Relaxed structures from a DFT study of Si substituting for Ir at the metastable form of the coincidence interface of IrAl(110) with O-terminated α-quartz SiO2(0001)

They can include metastable forms and reference structures, such as a clean host or a free molecule. Learned potentials proposed many of the starting structures, and made any amorphous part.

A slab (Al63Ir62O72Si31), relaxed in r2SCAN with the first 38 atoms held:
228
Lattice="0 8.4671 0 -14.9678 0 0 0 0 36.99" pbc="T T F"
Si -12.256 1.557 15.006
Si -9.775 5.786 15.06
Si -14.774 5.717 15.226
Si -7.332 1.705 15.258
Si -2.222 1.683 15.301
Si -4.748 5.97 15.283
O -13.635 0.93 15.491
O -1.036 4.882 15.821
O -11.019 5.281 15.92
O -5.954 1.797 16.132
O -8.52 5.962 16.1
O -3.39 6.124 16.163
O -8.517 1.455 16.341
O -11.308 1.643 16.339
O -3.344 1.231 16.429
O -0.981 1.627 16.401
O -5.862 5.511 16.428
O -13.757 5.891 16.5
Al -14.227 0.885 17.113
Al -2.142 5.131 17.144
Al -4.931 0.855 17.307
Al -7.631 5.021 17.32
Al -10.831 0.613 17.726
Al -10.921 5.033 17.654
Al -1.972 0.691 17.846
Al -7.91 0.736 17.88
Al -13.835 4.81 17.919
Ir -12.252 2.88 18.032
Al -4.904 4.964 17.968
Ir -9.26 7.102 18.038
Ir -6.34 2.924 18.108
Ir -0.523 2.973 18.095
Ir -9.247 3.054 18.079
Ir -3.344 3.057 18.126
Ir -12.515 7.248 18.087
Ir -3.443 7.165 18.106
Ir -0.326 7.245 18.101
Ir -6.288 7.28 18.102
O -8.825 2.95 6.507
O -11.391 7.23 6.534
O -6.11 7.229 6.502
O -13.98 2.89 6.638
O -3.605 3.045 6.624
O -1.386 7.301 6.613
O -4.644 2.222 7.547
O -7.114 6.478 7.521
O -9.7 2.213 7.647
O -12.211 6.388 7.641
O -2.298 6.428 7.619
O -14.848 2.108 7.751
Si -8.728 3.46 8.038
Si -6.169 7.692 8.049
Si -11.302 7.66 8.09
Si -13.898 3.357 8.185
Si -3.753 3.422 8.189
Si -1.385 7.647 8.193
O -6.81 0.609 8.501
O -9.347 4.844 8.514
O -12.011 0.503 8.65
O -14.557 4.716 8.691
O -4.455 4.764 8.682
O -2.088 0.482 8.781
O -7.455 3.125 8.973
O -9.991 7.357 8.984
O -12.621 3.029 9.111
O -5.001 7.321 9.1
O -0.146 7.265 9.15
O -2.619 3.026 9.268
Si -6.961 1.735 9.638
Si -9.465 5.977 9.651
Si -12.07 1.656 9.773
Si -14.561 5.889 9.796
Si -4.508 5.939 9.779
Si -2.111 1.628 9.908
O -10.602 1.928 10.389
O -5.555 2.003 10.399
O -13.076 6.16 10.363
O -8.032 6.236 10.362
O -3.052 6.181 10.438
O -0.65 1.859 10.548
O -8.051 1.229 10.714
O -10.536 5.475 10.752
O -13.092 1.183 10.94
O -5.548 5.528 10.95
O -0.586 5.445 11.007
O -3.146 1.179 11.078
Si -9.484 1.393 11.429
Si -11.975 5.678 11.45
Si -7.042 5.705 11.53
Si -4.629 1.5 11.629
Si -2.052 5.719 11.624
Si -14.513 1.446 11.659
O -9.899 8.418 12.018
O -12.428 4.273 12.091
O -7.538 4.276 12.092
O -5.271 0.189 12.312
O -2.614 4.387 12.345
O -0.009 0.112 12.439
O -9.353 2.457 12.635
O -11.878 6.805 12.6
O -14.394 2.657 12.72
O -1.994 6.889 12.732
O -4.544 2.65 12.763
O -7.023 6.764 12.758
Si -10.857 7.893 13.214
Si -13.338 3.733 13.31
Si -8.476 3.652 13.254
Si -6.181 7.951 13.444
Si -3.585 3.739 13.455
Si -1.025 7.923 13.505
O -11.646 0.685 13.802
O -9.443 4.783 13.837
O -14.135 4.962 13.961
O -7.189 0.519 14.159
O -1.985 0.582 14.168
O -4.539 4.839 14.159
O -12.412 3.055 14.429
O -9.993 7.245 14.399
O -7.553 3.094 14.464
O -2.669 3.042 14.599
O -5.19 7.35 14.589
O -0.246 7.177 14.692
Ir -9.373 0.667 20.05
Al -13.834 2.765 19.972
Al -10.833 2.794 20.018
Ir -12.356 4.906 20.048
Al -10.862 7.019 19.96
Al -1.871 7.022 20.028
Ir -12.333 0.675 20.078
Ir -6.381 0.692 20.111
Ir -3.386 0.686 20.085
Ir -0.398 0.715 20.091
Al -7.862 2.805 20.061
Al -4.871 2.782 20.08
Al -1.897 2.816 20.112
Ir -9.376 4.923 20.077
Ir -6.384 4.92 20.093
Ir -3.373 4.939 20.134
Ir -0.375 4.912 20.075
Al -13.869 7.044 20.098
Al -7.86 7.014 20.058
Al -4.879 7.048 20.111
Al -13.838 0.688 22.13
Al -10.872 0.678 22.136
Al -7.876 0.68 22.148
Al -1.889 0.686 22.138
Al -13.858 4.911 22.116
Al -10.849 4.918 22.124
Al -7.891 4.923 22.148
Al -4.888 4.924 22.15
Al -4.881 0.684 22.166
Ir -12.349 2.802 22.164
Ir -9.37 2.782 22.178
Ir -6.383 2.8 22.203
Ir -3.391 2.798 22.208
Ir -0.374 2.79 22.19
Al -1.867 4.923 22.158
Ir -12.348 7.013 22.177
Ir -9.378 7.039 22.184
Ir -6.383 7.028 22.207
Ir -3.373 7.034 22.217
Ir -0.39 7.039 22.188
Ir -12.353 0.675 24.271
Ir -9.371 0.674 24.285
Ir -6.378 0.667 24.288
Ir -3.382 0.68 24.295
Ir -0.374 0.673 24.27
Al -13.828 2.787 24.268
Al -10.853 2.788 24.298
Al -7.878 2.794 24.286
Al -4.912 2.794 24.297
Al -1.879 2.788 24.274
Ir -12.351 4.9 24.259
Ir -9.372 4.913 24.272
Ir -6.381 4.919 24.286
Ir -3.388 4.902 24.28
Ir -0.376 4.897 24.265
Al -13.849 7.026 24.269
Al -10.871 7.033 24.31
Al -7.885 7.035 24.31
Al -4.876 7.031 24.309
Al -1.868 7.029 24.307
Ir -0.391 2.793 26.346
Al -1.842 0.636 26.384
Al -13.863 0.676 26.421
Al -7.862 0.68 26.443
Al -4.904 0.681 26.441
Ir -12.349 2.774 26.372
Ir -9.338 2.791 26.379
Ir -6.398 2.793 26.379
Ir -3.388 2.782 26.374
Al -13.822 4.903 26.374
Al -10.874 4.915 26.398
Al -7.877 4.925 26.404
Al -4.871 4.916 26.42
Al -1.903 4.947 26.363
Ir -12.393 7.041 26.377
Ir -9.384 7.048 26.388
Ir -6.36 7.045 26.394
Ir -3.37 7.034 26.394
Ir -0.346 7.012 26.381
Al -10.859 0.68 26.456
Si -1.9 2.806 28.267
Ir -0.396 4.819 28.396
Ir -12.423 4.861 28.437
Ir -9.351 5.004 28.42
Ir -6.404 4.987 28.428
Ir -9.366 0.594 28.531
Ir -12.373 0.75 28.515
Ir -3.332 0.681 28.468
Ir -0.44 0.844 28.523
Ir -3.294 4.856 28.503
Ir -6.306 0.621 28.558
Al -13.802 2.788 28.644
Al -10.753 2.884 28.57
Al -5.026 2.879 28.585
Al -4.821 6.946 28.6
Al -11 6.959 28.577
Al -1.747 7.037 28.621
Al -7.856 7.062 28.653
Ir -7.893 2.749 28.85
Ir -13.956 7.117 28.858
Al -10.879 0.671 30.396
Al -1.826 4.195 30.431
Al -7.89 4.544 30.376
Al -13.94 5.31 30.399
Al -4.774 0.708 30.465
Al -1.96 1.458 30.487

A slab (Al63Ir62O72Si31), relaxed in r2SCAN with the first 38 atoms held:
228
Lattice="0 8.4671 0 -14.9678 0 0 0 0 36.99" pbc="T T F"
Si -12.256 1.557 15.006
Si -9.775 5.786 15.06
Si -14.774 5.717 15.226
Si -7.332 1.705 15.258
Si -2.222 1.683 15.301
Si -4.748 5.97 15.283
O -13.635 0.93 15.491
O -1.036 4.882 15.821
O -11.019 5.281 15.92
O -5.954 1.797 16.132
O -8.52 5.962 16.1
O -3.39 6.124 16.163
O -8.517 1.455 16.341
O -11.308 1.643 16.339
O -3.344 1.231 16.429
O -0.981 1.627 16.401
O -5.862 5.511 16.428
O -13.757 5.891 16.5
Al -14.227 0.885 17.113
Al -2.142 5.131 17.144
Al -4.931 0.855 17.307
Al -7.631 5.021 17.32
Al -10.831 0.613 17.726
Al -10.921 5.033 17.654
Al -1.972 0.691 17.846
Al -7.91 0.736 17.88
Al -13.835 4.81 17.919
Ir -12.252 2.88 18.032
Al -4.904 4.964 17.968
Ir -9.26 7.102 18.038
Ir -6.34 2.924 18.108
Ir -0.523 2.973 18.095
Ir -9.247 3.054 18.079
Ir -3.344 3.057 18.126
Ir -12.515 7.248 18.087
Ir -3.443 7.165 18.106
Ir -0.326 7.245 18.101
Ir -6.288 7.28 18.102
O -8.825 2.95 6.51
O -11.393 7.23 6.537
O -6.11 7.23 6.504
O -13.981 2.893 6.641
O -3.604 3.05 6.625
O -1.386 7.301 6.616
O -4.644 2.227 7.547
O -7.114 6.481 7.524
O -12.214 6.389 7.644
O -2.3 6.429 7.622
O -9.701 2.215 7.65
O -14.851 2.11 7.752
Si -8.729 3.462 8.04
Si -11.305 7.661 8.093
Si -6.168 7.695 8.051
Si -13.901 3.359 8.188
Si -3.753 3.425 8.19
Si -1.387 7.648 8.196
O -6.808 0.614 8.5
O -9.347 4.848 8.514
O -12.013 0.505 8.651
O -14.561 4.718 8.694
O -4.457 4.767 8.684
O -2.091 0.485 8.782
O -7.456 3.128 8.976
O -9.994 7.358 8.988
O -12.625 3.03 9.116
O -5.002 7.325 9.102
O -0.149 7.266 9.154
O -2.621 3.029 9.271
Si -6.962 1.737 9.64
Si -9.467 5.979 9.653
Si -12.072 1.657 9.775
Si -14.563 5.89 9.799
Si -4.51 5.942 9.781
Si -2.113 1.63 9.91
O -10.604 1.929 10.391
O -5.557 2.005 10.402
O -13.078 6.161 10.366
O -8.035 6.237 10.365
O -3.053 6.184 10.441
O -0.651 1.861 10.548
O -8.054 1.228 10.713
O -10.539 5.473 10.752
O -13.094 1.181 10.942
O -0.587 5.446 11.011
O -5.549 5.531 10.952
O -3.147 1.181 11.08
Si -9.485 1.392 11.43
Si -11.977 5.677 11.451
Si -7.044 5.705 11.532
Si -4.631 1.499 11.631
Si -2.055 5.718 11.627
Si -14.516 1.445 11.66
O -9.901 8.418 12.017
O -12.432 4.272 12.089
O -7.539 4.276 12.092
O -5.273 0.186 12.31
O -2.619 4.383 12.342
O -0.016 0.109 12.436
O -9.353 2.456 12.636
O -11.878 6.802 12.603
O -14.396 2.653 12.724
O -1.998 6.884 12.74
O -4.547 2.645 12.769
O -7.025 6.762 12.761
Si -10.857 7.893 13.214
Si -13.339 3.731 13.31
Si -8.476 3.652 13.254
Si -6.181 7.951 13.445
Si -3.587 3.738 13.457
Si -1.028 7.921 13.506
O -11.647 0.684 13.802
O -9.444 4.783 13.837
O -14.136 4.961 13.961
O -7.189 0.519 14.159
O -1.986 0.582 14.169
O -4.539 4.838 14.159
O -12.412 3.055 14.429
O -9.993 7.245 14.399
O -7.553 3.095 14.464
O -2.668 3.043 14.6
O -5.19 7.35 14.589
O -0.245 7.177 14.692
Ir -9.375 0.67 20.045
Al -13.837 2.767 19.976
Al -10.837 2.796 20.019
Ir -12.36 4.908 20.048
Al -10.863 7.021 19.959
Al -1.871 7.025 20.029
Ir -12.341 0.677 20.08
Ir -6.375 0.693 20.109
Ir -3.383 0.686 20.087
Ir -0.4 0.717 20.091
Al -7.857 2.806 20.062
Al -4.868 2.783 20.084
Al -1.898 2.815 20.116
Ir -9.376 4.924 20.072
Ir -6.381 4.921 20.09
Ir -3.371 4.94 20.133
Ir -0.377 4.912 20.073
Al -13.872 7.047 20.098
Al -7.86 7.017 20.055
Al -4.875 7.049 20.109
Al -13.851 0.693 22.145
Al -10.884 0.683 22.13
Al -7.871 0.685 22.136
Al -13.867 4.913 22.118
Al -10.852 4.921 22.118
Al -7.886 4.922 22.139
Al -4.866 0.689 22.173
Al -1.887 0.691 22.152
Ir -12.358 2.807 22.168
Ir -9.369 2.784 22.169
Ir -6.37 2.8 22.205
Ir -3.387 2.8 22.216
Ir -0.377 2.787 22.194
Al -4.882 4.921 22.151
Al -1.867 4.921 22.159
Ir -12.355 7.017 22.176
Ir -9.38 7.043 22.174
Ir -6.379 7.03 22.198
Ir -3.372 7.033 22.213
Ir -0.393 7.048 22.183
Ir -0.381 4.909 24.246
Ir -12.364 0.686 24.276
Ir -9.376 0.679 24.259
Ir -6.372 0.675 24.271
Ir -3.37 0.676 24.307
Ir -0.389 0.673 24.298
Al -13.856 2.791 24.287
Al -10.852 2.795 24.28
Al -7.871 2.8 24.274
Al -1.882 2.786 24.303
Ir -12.356 4.907 24.259
Ir -9.37 4.918 24.253
Ir -6.375 4.912 24.275
Ir -3.379 4.904 24.282
Al -13.861 7.037 24.272
Al -10.882 7.041 24.297
Al -7.878 7.033 24.286
Al -4.871 7.033 24.303
Al -1.875 7.035 24.306
Al -4.868 2.789 24.35
Ir -0.389 2.826 26.343
Al -10.859 0.688 26.427
Al -7.879 0.672 26.36
Al -4.899 0.678 26.433
Ir -12.338 2.786 26.366
Ir -9.342 2.802 26.364
Ir -6.413 2.787 26.384
Ir -3.367 2.77 26.431
Al -13.821 4.922 26.378
Al -10.864 4.93 26.361
Al -7.875 4.929 26.388
Al -4.872 4.907 26.39
Al -1.932 4.907 26.402
Ir -9.388 7.049 26.354
Ir -6.367 7.038 26.363
Ir -3.365 7.046 26.371
Ir -0.379 6.991 26.356
Ir -12.395 7.066 26.384
Al -13.904 0.673 26.476
Al -1.822 0.7 26.564
Ir -0.413 4.848 28.405
Ir -12.333 4.931 28.431
Ir -9.364 5.02 28.403
Ir -6.401 4.986 28.41
Ir -9.335 0.624 28.462
Ir -6.44 0.625 28.468
Ir -3.487 0.63 28.531
Al -13.75 2.909 28.507
Al -4.969 2.874 28.544
Ir -3.389 4.949 28.471
Ir -12.33 0.8 28.557
Al -10.737 2.896 28.565
Al -10.932 7.028 28.552
Al -4.871 6.975 28.597
Al -7.872 7.051 28.617
Al -1.812 7.084 28.564
Ir -1.278 2.219 28.844
Ir -7.9 2.792 28.837
Ir -14.133 7.218 28.761
Si -14.667 0.755 29.457
Al -1.909 4.204 30.241
Al -13.84 5.396 30.299
Al -10.731 0.694 30.405
Al -7.885 4.595 30.361
Al -5.187 0.774 30.47
Al -2.874 1.779 30.672

A slab (Al63Ir62O72Si31), relaxed in r2SCAN with the first 38 atoms held:
228
Lattice="0 8.4671 0 -14.9678 0 0 0 0 36.99" pbc="T T F"
Si -12.256 1.557 15.006
Si -9.775 5.786 15.06
Si -14.774 5.717 15.226
Si -7.332 1.705 15.258
Si -2.222 1.683 15.301
Si -4.748 5.97 15.283
O -13.635 0.93 15.491
O -1.036 4.882 15.821
O -11.019 5.281 15.92
O -5.954 1.797 16.132
O -8.52 5.962 16.1
O -3.39 6.124 16.163
O -8.517 1.455 16.341
O -11.308 1.643 16.339
O -3.344 1.231 16.429
O -0.981 1.627 16.401
O -5.862 5.511 16.428
O -13.757 5.891 16.5
Al -14.227 0.885 17.113
Al -2.142 5.131 17.144
Al -4.931 0.855 17.307
Al -7.631 5.021 17.32
Al -10.831 0.613 17.726
Al -10.921 5.033 17.654
Al -1.972 0.691 17.846
Al -7.91 0.736 17.88
Al -13.835 4.81 17.919
Ir -12.252 2.88 18.032
Al -4.904 4.964 17.968
Ir -9.26 7.102 18.038
Ir -6.34 2.924 18.108
Ir -0.523 2.973 18.095
Ir -9.247 3.054 18.079
Ir -3.344 3.057 18.126
Ir -12.515 7.248 18.087
Ir -3.443 7.165 18.106
Ir -0.326 7.245 18.101
Ir -6.288 7.28 18.102
O -8.826 2.95 6.512
O -11.393 7.23 6.539
O -6.109 7.231 6.507
O -13.981 2.894 6.643
O -3.604 3.05 6.627
O -1.386 7.302 6.619
O -4.645 2.228 7.548
O -7.115 6.483 7.525
O -12.215 6.39 7.647
O -2.301 6.431 7.623
O -9.702 2.216 7.653
O -14.851 2.112 7.754
Si -8.73 3.464 8.042
Si -11.306 7.663 8.095
Si -6.17 7.697 8.053
Si -13.902 3.36 8.19
Si -3.755 3.427 8.192
Si -1.389 7.649 8.198
O -6.809 0.616 8.502
O -9.348 4.849 8.514
O -12.014 0.508 8.651
O -14.562 4.72 8.695
O -4.458 4.768 8.685
O -2.092 0.486 8.783
O -7.458 3.13 8.979
O -9.995 7.36 8.991
O -12.626 3.032 9.118
O -5.004 7.326 9.105
O -0.151 7.268 9.158
O -2.623 3.03 9.273
Si -6.964 1.738 9.642
Si -9.468 5.979 9.655
Si -12.073 1.658 9.777
Si -14.565 5.891 9.802
Si -4.511 5.943 9.783
Si -2.114 1.631 9.912
O -10.606 1.93 10.393
O -5.558 2.006 10.404
O -13.08 6.163 10.368
O -8.036 6.238 10.367
O -3.054 6.185 10.442
O -0.652 1.862 10.55
O -8.055 1.228 10.714
O -10.54 5.472 10.754
O -13.096 1.181 10.943
O -0.589 5.446 11.013
O -5.55 5.53 10.954
O -3.148 1.181 11.082
Si -9.486 1.392 11.431
Si -11.978 5.677 11.452
Si -7.045 5.704 11.533
Si -4.632 1.498 11.632
Si -2.056 5.717 11.628
Si -14.518 1.445 11.661
O -9.903 8.416 12.017
O -12.434 4.27 12.089
O -7.541 4.274 12.091
O -5.275 0.183 12.308
O -2.622 4.381 12.341
O -0.018 0.107 12.434
O -9.354 2.454 12.639
O -11.879 6.8 12.606
O -14.397 2.651 12.727
O -2 6.881 12.743
O -4.549 2.642 12.773
O -7.026 6.759 12.764
Si -10.858 7.892 13.215
Si -13.34 3.73 13.311
Si -8.477 3.651 13.255
Si -6.182 7.95 13.445
Si -3.588 3.737 13.457
Si -1.029 7.92 13.506
O -11.647 0.684 13.802
O -9.444 4.784 13.837
O -14.136 4.961 13.961
O -7.189 0.519 14.159
O -1.987 0.582 14.169
O -4.54 4.839 14.159
O -12.412 3.056 14.43
O -9.993 7.246 14.4
O -7.553 3.096 14.465
O -2.668 3.043 14.601
O -5.19 7.351 14.59
O -0.245 7.178 14.693
Ir -9.373 0.668 20.044
Al -13.837 2.77 19.977
Al -10.838 2.795 20.021
Al -10.864 7.018 19.958
Al -1.87 7.022 20.029
Ir -12.339 0.676 20.074
Ir -6.377 0.692 20.108
Ir -3.387 0.686 20.082
Ir -0.4 0.717 20.085
Al -7.858 2.807 20.064
Al -4.868 2.785 20.086
Al -1.898 2.818 20.116
Ir -12.361 4.906 20.05
Ir -9.378 4.921 20.077
Ir -6.378 4.918 20.097
Ir -3.37 4.937 20.138
Ir -0.377 4.915 20.07
Al -13.871 7.043 20.097
Al -7.859 7.012 20.054
Al -4.876 7.045 20.11
Al -13.845 0.694 22.125
Al -10.877 0.679 22.122
Al -7.871 0.683 22.138
Al -1.887 0.691 22.132
Al -13.871 4.909 22.134
Al -10.861 4.915 22.13
Al -7.89 4.918 22.143
Al -4.875 0.687 22.165
Ir -12.358 2.802 22.169
Ir -9.371 2.78 22.174
Ir -6.371 2.8 22.209
Ir -3.386 2.799 22.22
Ir -0.378 2.802 22.185
Al -4.87 4.92 22.168
Al -1.863 4.92 22.174
Ir -12.356 7.01 22.172
Ir -9.378 7.037 22.172
Ir -6.38 7.025 22.199
Ir -3.371 7.033 22.21
Ir -0.392 7.034 22.178
Ir -0.379 0.676 24.23
Ir -12.352 0.668 24.257
Ir -9.372 0.67 24.264
Ir -6.371 0.675 24.275
Ir -3.374 0.673 24.288
Al -13.864 2.797 24.287
Al -10.863 2.792 24.29
Al -7.876 2.792 24.277
Al -1.876 2.8 24.311
Ir -12.369 4.9 24.279
Ir -9.377 4.908 24.262
Ir -6.379 4.911 24.278
Ir -3.362 4.912 24.307
Ir -0.388 4.908 24.294
Al -13.866 7.021 24.273
Al -10.866 7.023 24.277
Al -7.88 7.031 24.288
Al -4.877 7.027 24.295
Al -1.869 7.027 24.302
Al -4.86 2.797 24.353
Al -13.853 0.657 26.355
Al -10.848 0.681 26.418
Al -7.87 0.671 26.39
Al -4.89 0.695 26.421
Al -1.864 0.678 26.396
Ir -12.365 2.778 26.367
Ir -9.347 2.79 26.368
Ir -6.414 2.791 26.382
Ir -3.355 2.793 26.423
Ir -0.383 2.762 26.359
Al -10.903 4.9 26.402
Al -7.885 4.926 26.38
Al -4.873 4.906 26.379
Ir -12.365 7.022 26.355
Ir -9.387 7.036 26.361
Ir -6.367 7.045 26.369
Ir -3.377 7.039 26.366
Ir -0.39 7.001 26.364
Al -13.918 4.902 26.489
Al -1.8 4.866 26.614
Ir -0.357 0.679 28.399
Ir -9.371 4.973 28.395
Ir -6.419 4.987 28.394
Ir -9.335 0.618 28.489
Ir -6.375 0.619 28.506
Ir -12.312 0.683 28.464
Ir -3.377 0.716 28.48
Ir -12.501 4.895 28.498
Ir -3.468 4.911 28.479
Al -1.922 7.035 28.506
Al -13.819 7.098 28.54
Al -13.813 2.704 28.57
Al -4.995 2.85 28.557
Al -10.788 2.87 28.55
Al -10.891 6.943 28.555
Al -7.879 7.046 28.622
Al -4.86 6.994 28.559
Ir -7.876 2.786 28.826
Ir -1.295 3.25 29.019
Si -14.586 4.867 29.692
Al -10.835 0.651 30.349
Al -1.722 1.132 30.34
Al -4.878 0.666 30.397
Al -7.897 4.593 30.353
Al -2.043 5.127 30.432
Ir -0.466 6.938 30.399

A slab (Al63Ir63O72Si30), relaxed in r2SCAN with the first 38 atoms held:
228
Lattice="0 8.4671 0 -14.9678 0 0 0 0 36.99" pbc="T T F"
Si -12.256 1.557 15.006
Si -9.775 5.786 15.06
Si -14.774 5.717 15.226
Si -7.332 1.705 15.258
Si -2.222 1.683 15.301
Si -4.748 5.97 15.283
O -13.635 0.93 15.491
O -1.036 4.882 15.821
O -11.019 5.281 15.92
O -5.954 1.797 16.132
O -8.52 5.962 16.1
O -3.39 6.124 16.163
O -8.517 1.455 16.341
O -11.308 1.643 16.339
O -3.344 1.231 16.429
O -0.981 1.627 16.401
O -5.862 5.511 16.428
O -13.757 5.891 16.5
Al -14.227 0.885 17.113
Al -2.142 5.131 17.144
Al -4.931 0.855 17.307
Al -7.631 5.021 17.32
Al -10.831 0.613 17.726
Al -10.921 5.033 17.654
Al -1.972 0.691 17.846
Al -7.91 0.736 17.88
Al -13.835 4.81 17.919
Ir -12.252 2.88 18.032
Al -4.904 4.964 17.968
Ir -9.26 7.102 18.038
Ir -6.34 2.924 18.108
Ir -0.523 2.973 18.095
Ir -9.247 3.054 18.079
Ir -3.344 3.057 18.126
Ir -12.515 7.248 18.087
Ir -3.443 7.165 18.106
Ir -0.326 7.245 18.101
Ir -6.288 7.28 18.102
O -8.825 2.952 6.51
O -11.394 7.232 6.538
O -6.113 7.232 6.507
O -13.982 2.896 6.643
O -3.606 3.054 6.627
O -1.389 7.303 6.619
O -4.646 2.231 7.549
O -7.117 6.484 7.527
O -12.217 6.391 7.644
O -2.302 6.432 7.625
O -9.701 2.217 7.651
O -14.853 2.113 7.753
Si -8.73 3.465 8.041
Si -11.307 7.663 8.094
Si -6.171 7.698 8.053
Si -13.904 3.361 8.191
Si -3.754 3.429 8.192
Si -1.39 7.65 8.198
O -6.809 0.617 8.502
O -9.349 4.849 8.515
O -12.015 0.508 8.651
O -14.563 4.72 8.696
O -4.457 4.771 8.687
O -2.093 0.488 8.784
O -7.458 3.131 8.978
O -9.997 7.36 8.989
O -12.628 3.032 9.119
O -5.003 7.328 9.104
O -0.152 7.269 9.158
O -2.622 3.032 9.273
Si -6.964 1.74 9.642
Si -9.47 5.98 9.654
Si -12.075 1.658 9.777
Si -14.567 5.892 9.802
Si -4.512 5.946 9.783
Si -2.115 1.633 9.912
O -10.608 1.93 10.393
O -5.56 2.008 10.406
O -13.082 6.164 10.369
O -8.039 6.238 10.368
O -3.057 6.189 10.445
O -0.653 1.864 10.55
O -8.056 1.23 10.713
O -10.543 5.472 10.752
O -13.097 1.18 10.943
O -0.591 5.446 11.013
O -5.552 5.533 10.952
O -3.149 1.183 11.082
Si -9.487 1.393 11.431
Si -11.98 5.677 11.453
Si -7.047 5.705 11.533
Si -4.633 1.499 11.633
Si -2.058 5.717 11.629
Si -14.519 1.444 11.661
O -9.902 8.417 12.017
O -12.435 4.27 12.089
O -7.54 4.275 12.092
O -5.275 0.184 12.308
O -2.624 4.38 12.34
O -0.02 0.106 12.433
O -9.355 2.455 12.638
O -11.879 6.8 12.606
O -14.397 2.649 12.728
O -2.001 6.879 12.746
O -4.55 2.642 12.774
O -7.028 6.761 12.764
Si -10.858 7.892 13.215
Si -13.341 3.73 13.311
Si -8.477 3.651 13.255
Si -6.182 7.95 13.445
Si -3.589 3.736 13.457
Si -1.029 7.919 13.507
O -11.647 0.683 13.803
O -9.444 4.783 13.838
O -14.137 4.96 13.962
O -7.189 0.519 14.16
O -1.987 0.581 14.169
O -4.54 4.838 14.159
O -12.411 3.055 14.429
O -9.992 7.245 14.4
O -7.553 3.095 14.464
O -2.668 3.043 14.6
O -5.19 7.35 14.589
O -0.243 7.178 14.693
Ir -9.375 0.668 20.044
Al -13.838 2.768 19.978
Al -10.839 2.795 20.022
Al -10.866 7.017 19.959
Al -1.869 7.022 20.029
Ir -12.339 0.676 20.076
Ir -6.378 0.693 20.106
Ir -3.385 0.686 20.081
Ir -0.399 0.716 20.086
Al -7.859 2.807 20.063
Al -4.867 2.785 20.084
Al -1.896 2.819 20.116
Ir -12.362 4.903 20.054
Ir -9.381 4.92 20.076
Ir -6.379 4.919 20.094
Ir -3.367 4.938 20.137
Ir -0.375 4.915 20.073
Al -13.871 7.043 20.098
Al -7.861 7.012 20.052
Al -4.875 7.045 20.108
Al -13.845 0.693 22.126
Al -10.878 0.677 22.124
Al -7.873 0.682 22.137
Al -1.887 0.693 22.131
Al -13.872 4.908 22.139
Al -10.865 4.914 22.134
Al -7.891 4.918 22.138
Al -4.875 0.688 22.16
Ir -12.36 2.799 22.176
Ir -9.374 2.78 22.173
Ir -6.371 2.801 22.205
Ir -3.385 2.802 22.218
Ir -0.376 2.802 22.19
Al -4.87 4.921 22.162
Al -1.86 4.92 22.177
Ir -12.358 7.01 22.175
Ir -9.38 7.036 22.17
Ir -6.381 7.026 22.194
Ir -3.369 7.034 22.207
Ir -0.39 7.034 22.183
Ir -0.375 0.682 24.233
Ir -12.354 0.664 24.267
Ir -9.375 0.668 24.262
Ir -6.371 0.675 24.271
Ir -3.376 0.674 24.279
Al -13.865 2.801 24.306
Al -10.868 2.789 24.292
Al -7.873 2.789 24.269
Al -4.862 2.799 24.344
Al -1.872 2.805 24.313
Ir -12.374 4.9 24.288
Ir -9.374 4.906 24.257
Ir -6.381 4.912 24.271
Ir -3.365 4.919 24.301
Ir -0.385 4.906 24.303
Al -13.863 7.017 24.278
Al -10.868 7.019 24.28
Al -7.881 7.033 24.282
Al -4.879 7.03 24.286
Al -1.867 7.029 24.3
Al -13.847 0.655 26.362
Al -10.85 0.674 26.423
Al -7.868 0.671 26.388
Al -4.89 0.703 26.421
Al -1.874 0.68 26.372
Ir -12.359 2.773 26.384
Ir -9.34 2.783 26.355
Ir -6.414 2.792 26.376
Ir -3.361 2.807 26.406
Ir -0.391 2.764 26.393
Al -10.885 4.895 26.377
Al -7.88 4.927 26.373
Al -4.881 4.91 26.369
Ir -12.371 7.008 26.371
Ir -9.384 7.037 26.356
Ir -6.366 7.048 26.363
Ir -3.384 7.049 26.36
Ir -0.382 6.996 26.362
Al -13.924 4.889 26.559
Al -1.819 4.88 26.58
Ir -0.378 0.699 28.366
Ir -9.361 4.972 28.381
Ir -6.419 4.983 28.389
Ir -9.335 0.596 28.495
Ir -6.369 0.621 28.506
Ir -12.323 0.658 28.47
Ir -3.356 0.77 28.467
Al -10.73 2.831 28.536
Ir -12.345 4.858 28.49
Ir -3.467 4.92 28.465
Al -1.926 7.044 28.465
Al -13.806 2.686 28.644
Al -4.99 2.857 28.552
Al -10.882 6.945 28.564
Al -7.866 7.037 28.619
Al -4.859 7.002 28.553
Al -13.871 7.055 28.576
Ir -7.884 2.776 28.82
Ir -1.384 3.193 29.022
Ir -14.599 4.89 29.7
Al -7.89 4.582 30.348
Al -10.848 0.641 30.353
Al -4.858 0.686 30.386
Al -1.711 1.037 30.395
Al -2.082 5.236 30.412
Ir -0.581 7.184 30.433
